Relaxed structures from a DFT study of AlCl3 adsorbed on hydroxylated monoclinic ZrO2(-111), with 4.5 bridging OH per nm²

They can include metastable forms and reference structures, such as a clean host or a free molecule. Learned potentials proposed many of the starting structures, and made any amorphous part.

A slab (AlCl3H12O78Zr36), relaxed in r2SCAN+rVV10 with the first 45 atoms held:
130
Lattice="11.9703 0 0 -4.9808 11.1149 0 0 0 31" pbc="T T F"
H 0.136 2.003 5.001
H 6.455 5.707 5.001
H 0.808 9.414 5
H 7.439 2.711 5.131
H 1.79 6.416 5.131
H -3.862 10.115 5.135
O -0.314 2.757 5.399
O 6.005 6.461 5.4
O 0.357 10.167 5.4
O 7.946 3.331 5.665
O 2.297 7.037 5.664
O -3.355 10.739 5.665
O 10.665 0.424 6.316
O 5.014 4.129 6.315
O -0.636 7.834 6.316
O 4.149 0.677 6.63
O 8.146 0.699 6.563
Zr 9.684 2.355 6.648
O -1.501 4.382 6.631
O 2.496 4.404 6.561
Zr 4.033 6.059 6.648
O -3.155 8.109 6.562
O 4.819 8.087 6.63
Zr -1.617 9.764 6.647
Zr 3.741 2.632 7.046
Zr -1.91 6.337 7.046
Zr 4.411 10.042 7.046
Zr 6.226 0.108 7.101
Zr 0.575 3.813 7.1
Zr 6.894 7.518 7.101
O 1.75 2.014 7.175
O 8.07 5.719 7.178
O 2.42 9.424 7.178
Zr 0.501 0.4 7.405
Zr 6.821 4.106 7.405
Zr 1.17 7.811 7.405
O 5.89 2.14 7.743
O 0.24 5.845 7.743
O 6.559 9.55 7.743
O -0.659 2.231 8.026
O 5.661 5.936 8.027
O 0.011 9.641 8.027
O 8.57 3.07 8.241
O 2.919 6.775 8.241
O -2.731 10.48 8.24
O 3.789 2.99 8.991
O -1.851 6.722 8.989
O 4.465 10.415 8.982
O 6.671 0.197 9.313
O 1.032 3.883 9.328
O 7.359 7.606 9.319
O 0.252 0.312 9.543
O 6.563 4.021 9.544
O 0.907 7.726 9.544
Zr 5.559 2.035 9.844
Zr 6.227 9.438 9.84
Zr -0.101 5.742 9.871
O -1.402 4.169 10.026
O 4.92 7.88 10.033
O 4.247 0.462 10.07
Zr -0.28 2.331 10.171
Zr 6.04 6.044 10.168
Zr 0.399 9.74 10.169
Zr 8.62 3.56 10.257
Zr 2.966 7.258 10.251
Zr -2.676 10.954 10.278
O 9.733 1.738 10.39
O 4.085 5.426 10.394
O -1.558 9.141 10.438
Zr 8.425 0.169 10.572
Zr 2.77 3.862 10.586
Zr -2.852 7.552 10.591
O 1.783 1.837 10.925
O 8.105 5.586 10.893
O 2.459 9.287 10.859
O 7.296 1.996 11.106
O 1.655 5.7 11.094
O -4.004 9.403 11.121
O 4.549 2.908 11.437
O 5.239 10.377 11.411
O -1.115 6.598 11.464
O -0.238 2.774 12.197
O 6.074 6.465 12.185
O 0.441 10.185 12.207
O 8.975 3.641 12.387
O 3.329 7.36 12.382
O -2.361 11.009 12.527
O 8.092 0.038 12.664
O 2.419 3.754 12.675
O -3.146 7.484 12.71
Zr 7.813 5.477 13.03
Zr 2.207 9.158 13.014
Zr 1.496 1.779 13.067
O 0.889 7.58 13.188
Zr 7.796 2.086 13.318
O 6.591 3.876 13.307
Zr 2.06 5.783 13.313
Zr -3.648 9.434 13.305
Zr 4.578 3.303 13.371
Zr 5.227 10.654 13.364
O 0.282 0.138 13.543
Zr -1.071 6.965 13.483
O 6.378 8.833 13.519
O 0.123 5.174 13.709
O 5.835 1.514 13.805
O 9.826 1.509 13.777
Zr -1.365 3.557 13.78
O 4.158 5.231 13.776
Zr 4.936 7.24 13.768
Zr -0.547 11.093 13.77
O 3.317 1.792 14.083
O -2.364 5.451 14.09
O 3.978 9.178 14.14
O -1.641 9.036 14.214
O 6.691 6.316 14.734
O 1.153 9.973 14.667
O 0.365 2.639 14.761
O 8.684 3.129 15.03
O 2.914 6.839 14.989
H 7.2 6.895 15.319
H 0.192 1.958 15.42
H 8.246 3.875 15.456
H 2.413 7.508 15.47
H 1.491 10.207 15.534
O -1.135 10.844 15.825
Cl -3.907 9.025 15.975
Cl -0.543 7.17 16.127
Al -1.636 9.135 16.119
H 3.846 0.341 16.565
Cl -1.55 9.369 18.291

A slab (AlCl3H12O78Zr36), relaxed in r2SCAN+rVV10 with the first 45 atoms held:
130
Lattice="11.9703 0 0 -4.9808 11.1149 0 0 0 31" pbc="T T F"
H 0.136 2.003 5.001
H 6.455 5.707 5.001
H 0.808 9.414 5
H 7.439 2.711 5.131
H 1.79 6.416 5.131
H -3.862 10.115 5.135
O -0.314 2.757 5.399
O 6.005 6.461 5.4
O 0.357 10.167 5.4
O 7.946 3.331 5.665
O 2.297 7.037 5.664
O -3.355 10.739 5.665
O 10.665 0.424 6.316
O 5.014 4.129 6.315
O -0.636 7.834 6.316
O 4.149 0.677 6.63
O 8.146 0.699 6.563
Zr 9.684 2.355 6.648
O -1.501 4.382 6.631
O 2.496 4.404 6.561
Zr 4.033 6.059 6.648
O -3.155 8.109 6.562
O 4.819 8.087 6.63
Zr -1.617 9.764 6.647
Zr 3.741 2.632 7.046
Zr -1.91 6.337 7.046
Zr 4.411 10.042 7.046
Zr 6.226 0.108 7.101
Zr 0.575 3.813 7.1
Zr 6.894 7.518 7.101
O 1.75 2.014 7.175
O 8.07 5.719 7.178
O 2.42 9.424 7.178
Zr 0.501 0.4 7.405
Zr 6.821 4.106 7.405
Zr 1.17 7.811 7.405
O 5.89 2.14 7.743
O 0.24 5.845 7.743
O 6.559 9.55 7.743
O -0.659 2.231 8.026
O 5.661 5.936 8.027
O 0.011 9.641 8.027
O 8.57 3.07 8.241
O 2.919 6.775 8.241
O -2.731 10.48 8.24
O 3.804 3.021 8.992
O -1.854 6.727 8.974
O 4.466 10.417 8.989
O 6.685 0.184 9.326
O 1.038 3.893 9.313
O 7.342 7.609 9.309
O 0.245 0.321 9.545
O 6.556 4.02 9.543
O 0.918 7.728 9.545
Zr -0.093 5.732 9.83
Zr 6.23 9.447 9.844
Zr 5.554 2.034 9.867
O 4.246 0.465 10.008
O -1.404 4.168 10.004
O 4.912 7.874 10.033
Zr -0.279 2.344 10.17
Zr 6.043 6.04 10.159
Zr 0.39 9.745 10.178
Zr 8.619 3.556 10.253
Zr 2.974 7.258 10.274
Zr -2.679 10.975 10.26
O 9.744 1.724 10.412
O -1.559 9.143 10.416
O 4.1 5.437 10.455
Zr 8.425 0.158 10.583
Zr 2.794 3.848 10.591
Zr -2.882 7.579 10.563
O 1.782 1.885 10.896
O 8.094 5.587 10.858
O 2.461 9.262 10.911
O 7.311 1.992 11.097
O 1.647 5.694 11.078
O -4 9.412 11.101
O -1.136 6.592 11.403
O 5.213 10.304 11.44
O 4.542 2.878 11.474
O -0.218 2.83 12.196
O 6.101 6.563 12.195
O 0.448 10.254 12.195
O 9.002 3.662 12.38
O -2.312 11.072 12.389
O 3.342 7.324 12.514
O 8.093 0.05 12.687
O 2.501 3.796 12.705
O -3.207 7.465 12.664
Zr 1.514 1.792 13.042
Zr 7.878 5.467 13.01
Zr 2.186 9.188 13.051
O 6.564 3.889 13.152
O 0.89 7.602 13.177
O 0.272 0.186 13.273
Zr 7.749 2.09 13.304
Zr 1.995 5.78 13.261
Zr -1.103 6.979 13.338
Zr -3.501 9.516 13.316
Zr 5.253 10.705 13.375
Zr 4.622 3.257 13.472
O 0.098 5.195 13.704
O 5.822 1.497 13.79
O 9.833 1.532 13.771
Zr -1.355 3.552 13.785
Zr 5.139 7.376 13.773
O -1.472 8.943 13.765
O 6.507 8.928 13.782
Zr -0.676 10.97 13.784
O 3.324 1.759 14.095
O -2.334 5.465 14.112
O 3.994 9.179 14.122
O 4.02 5.303 14.156
O 0.401 2.612 14.739
O 6.815 6.292 14.654
O 1.041 9.977 14.747
O 8.597 3.131 14.995
O -2.626 10.562 15.021
O 2.182 6.327 15.337
H 0.901 3.065 15.438
H 1.532 10.418 15.448
H 1.92 0.184 15.465
H 8.1 3.788 15.495
H 6.67 5.833 15.489
Al 3.621 5.32 15.936
H 1.434 6.499 15.913
Cl 5.337 3.744 16.156
Cl 4.726 7.122 16.604
Cl 2.277 4.073 17.134

A slab (AlCl3H12O78Zr36), relaxed in r2SCAN+rVV10 with the first 45 atoms held:
130
Lattice="11.9703 0 0 -4.9808 11.1149 0 0 0 31" pbc="T T F"
H 0.136 2.003 5.001
H 6.455 5.707 5.001
H 0.808 9.414 5
H 7.439 2.711 5.131
H 1.79 6.416 5.131
H -3.862 10.115 5.135
O -0.314 2.757 5.399
O 6.005 6.461 5.4
O 0.357 10.167 5.4
O 7.946 3.331 5.665
O 2.297 7.037 5.664
O -3.355 10.739 5.665
O 10.665 0.424 6.316
O 5.014 4.129 6.315
O -0.636 7.834 6.316
O 4.149 0.677 6.63
O 8.146 0.699 6.563
Zr 9.684 2.355 6.648
O -1.501 4.382 6.631
O 2.496 4.404 6.561
Zr 4.033 6.059 6.648
O -3.155 8.109 6.562
O 4.819 8.087 6.63
Zr -1.617 9.764 6.647
Zr 3.741 2.632 7.046
Zr -1.91 6.337 7.046
Zr 4.411 10.042 7.046
Zr 6.226 0.108 7.101
Zr 0.575 3.813 7.1
Zr 6.894 7.518 7.101
O 1.75 2.014 7.175
O 8.07 5.719 7.178
O 2.42 9.424 7.178
Zr 0.501 0.4 7.405
Zr 6.821 4.106 7.405
Zr 1.17 7.811 7.405
O 5.89 2.14 7.743
O 0.24 5.845 7.743
O 6.559 9.55 7.743
O -0.659 2.231 8.026
O 5.661 5.936 8.027
O 0.011 9.641 8.027
O 8.57 3.07 8.241
O 2.919 6.775 8.241
O -2.731 10.48 8.24
O 3.801 3.019 8.991
O -1.856 6.715 8.979
O 4.46 10.405 8.991
O 6.684 0.18 9.331
O 1.039 3.894 9.313
O 7.34 7.608 9.311
O 0.245 0.319 9.545
O 6.557 4.021 9.542
O 0.92 7.724 9.545
Zr -0.09 5.732 9.837
Zr 6.227 9.444 9.844
Zr 5.55 2.037 9.87
O 4.25 0.464 10.024
O -1.401 4.173 10.024
O 4.914 7.871 10.06
Zr -0.279 2.341 10.167
Zr 8.618 3.556 10.25
Zr 6.047 6.038 10.163
Zr 0.39 9.742 10.174
Zr 2.971 7.246 10.282
Zr -2.68 10.971 10.257
O 9.737 1.723 10.4
O 4.098 5.434 10.442
O -1.566 9.147 10.394
Zr 8.423 0.157 10.587
Zr 2.797 3.85 10.592
Zr -2.877 7.58 10.567
O 1.787 1.886 10.893
O 8.102 5.585 10.859
O 2.454 9.248 10.925
O 7.308 1.996 11.095
O 1.642 5.689 11.102
O -4.003 9.409 11.103
O -1.096 6.649 11.41
O 5.218 10.317 11.438
O 4.542 2.889 11.468
O -0.233 2.782 12.187
O 6.092 6.511 12.207
O 0.428 10.188 12.206
O 8.992 3.662 12.38
O -2.324 11.06 12.385
O 3.301 7.295 12.521
O 8.079 0.05 12.68
O 2.518 3.79 12.716
O -3.21 7.453 12.659
Zr 1.505 1.774 13.028
Zr 7.869 5.464 13.014
Zr 2.166 9.177 13.062
O 6.551 3.886 13.17
O 0.269 0.182 13.301
Zr 7.728 2.084 13.301
Zr 1.999 5.735 13.319
Zr -3.511 9.503 13.316
Zr -1.1 6.962 13.358
O 0.932 7.554 13.448
Zr 5.248 10.701 13.374
Zr 4.604 3.269 13.479
O 0.05 5.142 13.585
O 5.796 1.494 13.753
O 9.82 1.526 13.78
Zr -1.376 3.54 13.768
Zr 5.112 7.36 13.77
O -1.483 8.932 13.761
O 6.499 8.928 13.788
Zr -0.693 10.963 13.79
O 3.305 1.748 14.083
O -2.349 5.475 14.142
O 3.979 9.18 14.086
O 4.046 5.373 14.217
O 0.399 2.627 14.743
O 6.813 6.286 14.654
O 1.039 10.022 14.75
O 8.569 3.13 14.991
O -2.62 10.55 15.024
H 0.936 3.217 15.286
H 1.923 0.176 15.46
H 8.069 3.808 15.46
O 1.991 5.418 15.471
H 1.512 10.438 15.476
H 7.048 6.385 15.578
Cl 5.094 3.513 16.142
Al 3.696 5.283 16.095
H 1.291 5.516 16.122
Cl 4.614 7.311 16.403
Cl 2.998 4.995 18.149

A slab (H12O78Zr36), relaxed in r2SCAN+rVV10 with the first 45 atoms held:
126
Lattice="11.9703 0 0 -4.9808 11.1149 0 0 0 27" pbc="T T F"
H 0.136 2.003 5.001
H 6.455 5.707 5.001
H 0.808 9.414 5
H 7.439 2.711 5.131
H 1.79 6.416 5.131
H -3.862 10.115 5.135
O -0.314 2.757 5.399
O 6.005 6.461 5.4
O 0.357 10.167 5.4
O 7.946 3.331 5.665
O 2.297 7.037 5.664
O -3.355 10.739 5.665
O 10.665 0.424 6.316
O 5.014 4.129 6.315
O -0.636 7.834 6.316
O 4.149 0.677 6.63
O 8.146 0.699 6.563
Zr 9.684 2.355 6.648
O -1.501 4.382 6.631
O 2.496 4.404 6.561
Zr 4.033 6.059 6.648
O -3.155 8.109 6.562
O 4.819 8.087 6.63
Zr -1.617 9.764 6.647
Zr 3.741 2.632 7.046
Zr -1.91 6.337 7.046
Zr 4.411 10.042 7.046
Zr 6.226 0.108 7.101
Zr 0.575 3.813 7.1
Zr 6.894 7.518 7.101
O 1.75 2.014 7.175
O 8.07 5.719 7.178
O 2.42 9.424 7.178
Zr 0.501 0.4 7.405
Zr 6.821 4.106 7.405
Zr 1.17 7.811 7.405
O 5.89 2.14 7.743
O 0.24 5.845 7.743
O 6.559 9.55 7.743
O -0.659 2.231 8.026
O 5.661 5.936 8.027
O 0.011 9.641 8.027
O 8.57 3.07 8.241
O 2.919 6.775 8.241
O -2.731 10.48 8.24
O 3.787 2.993 8.991
O -1.844 6.71 8.982
O 4.469 10.416 8.992
O 6.68 0.198 9.328
O 1.034 3.893 9.32
O 7.349 7.608 9.309
O 0.251 0.317 9.543
O 6.553 4.012 9.54
O 0.907 7.724 9.55
Zr 5.563 2.036 9.848
Zr 6.213 9.444 9.833
Zr -0.084 5.732 9.854
O -1.401 4.171 10.026
O 4.916 7.877 10.029
O 4.252 0.462 10.057
Zr -0.282 2.336 10.174
Zr 6.03 6.038 10.166
Zr 0.399 9.745 10.2
Zr 8.618 3.551 10.258
Zr 2.962 7.259 10.263
Zr -2.665 10.979 10.269
O 9.74 1.727 10.404
O 4.083 5.428 10.405
O -1.572 9.143 10.439
Zr -2.869 7.549 10.542
Zr 8.427 0.161 10.595
Zr 2.769 3.861 10.592
O 1.773 1.862 10.912
O 8.089 5.567 10.861
O 2.477 9.281 10.864
O 7.305 1.997 11.114
O 1.644 5.697 11.111
O -4.007 9.411 11.099
O 4.535 2.902 11.434
O -1.111 6.608 11.442
O 5.271 10.344 11.454
O -0.242 2.792 12.204
O 6.077 6.507 12.188
O 0.456 10.147 12.217
O 8.989 3.658 12.396
O 3.309 7.349 12.4
O -2.369 11.069 12.49
O -3.222 7.431 12.616
O 8.107 0.039 12.674
O 2.419 3.758 12.686
Zr 7.824 5.47 13.014
Zr 2.199 9.169 13.03
Zr 1.504 1.787 13.07
Zr -3.589 9.432 13.181
Zr 7.774 2.079 13.332
O 6.583 3.878 13.269
Zr 2.067 5.783 13.342
O 0.889 7.57 13.285
Zr 4.578 3.272 13.376
Zr -1.107 7.014 13.39
Zr 5.268 10.657 13.408
O 0.316 0.137 13.578
O 5.828 1.516 13.785
O 9.831 1.501 13.817
Zr -1.359 3.577 13.787
O 0.12 5.195 13.788
O 4.167 5.221 13.795
Zr 4.953 7.225 13.782
O 6.496 8.842 13.8
Zr -0.597 11.031 13.894
O -1.722 8.969 13.983
O 3.292 1.794 14.121
O -2.362 5.513 14.117
O 4.017 9.157 14.111
O 1.178 9.972 14.679
O 0.339 2.628 14.782
O 6.699 6.257 14.757
O 8.671 3.163 15.024
O 2.974 6.846 15.025
H 0.091 1.871 15.322
H 7.219 6.874 15.283
H 8.219 3.913 15.427
H 2.527 7.592 15.44
H 1.186 10.033 15.637
O -0.951 10.942 15.873
H 3.64 0.628 16.233
